Relaxed surfaces of Ti2SbTe2 (P63/mmc)

Miller indices refer to the conventional cell with roughly a = 3.9 Å, c = 19.4 Å. A slab's termination, or an adsorbate's site, needn't be the most stable one. Unless it was free, the lattice is the bulk crystal's, which may come from another functional.

A (0001) slab (2 Sb, 4 Te and 4 Ti atoms), relaxed in r2SCAN:
10
Lattice="3.9023 0 0 -1.9511 3.3795 0 0 0 31.1164" pbc="T T F"
Te 0 2.253 7.327
Ti 0 0 8.943
Sb 1.951 1.126 10.616
Ti 0 0 12.289
Te 0 2.253 13.896
Te 1.951 1.126 17.22
Ti 0 0 18.827
Sb 0 2.253 20.5
Ti 0 0 22.173
Te 1.951 1.126 23.789
